Relaxed structures: Sr2PH

Films of Sr2PH with (11-20) faces were cut to different thicknesses. Each has the bulk's composition, and bare surfaces. Indices refer to the conventional cell of the ordered crystal (P3m1). The in-plane lattice was held at the bulk's, and all atoms relaxed.

The (11-20) surface of Sr2PH (P3m1), 4.4 Å film, relaxed in PBEsol (GPAW):
8
Lattice="6.832 0 0 0 7.6177 0 0 0 15.201" pbc="T T F"
Sr 2.266 3.565 6.425
P 3.605 1.024 6.621
H 6.771 4.201 6.732
Sr 5.472 6.446 7.062
Sr 5.472 2.637 8.139
H 6.771 0.393 8.469
P 3.605 4.833 8.58
Sr 2.266 7.373 8.776

The (11-20) surface of Sr2PH (P3m1), 6.6 Å film, relaxed in PBEsol (GPAW):
12
Lattice="6.832 0 0 0 7.6177 0 0 0 17.402" pbc="T T F"
P 3.691 1.109 6.503
Sr 2.289 3.597 6.497
Sr 5.45 6.434 6.822
H 6.827 4.272 6.897
Sr 5.336 2.466 8.701
P 3.675 4.95 8.701
Sr 2.245 7.522 8.701
H 6.573 7.562 8.701
H 6.827 4.272 10.505
Sr 5.45 6.434 10.58
P 3.691 1.109 10.899
Sr 2.289 3.597 10.905

The (11-20) surface of Sr2PH (P3m1), 8.8 Å film, relaxed in PBEsol (GPAW):
16
Lattice="6.832 0 0 0 7.6177 0 0 0 19.6031" pbc="T T F"
P 3.678 1.13 6.539
Sr 2.307 3.632 6.46
Sr 5.489 6.475 6.937
H 0.021 4.208 7.065
Sr 5.36 2.505 8.6
P 3.683 4.98 8.623
Sr 2.26 7.538 8.741
H 6.599 0.003 8.788
H 6.599 3.812 10.815
Sr 2.26 3.729 10.862
P 3.683 1.171 10.98
Sr 5.36 6.313 11.003
H 0.021 0.399 12.538
Sr 5.489 2.666 12.666
P 3.678 4.939 13.064
Sr 2.307 7.441 13.143
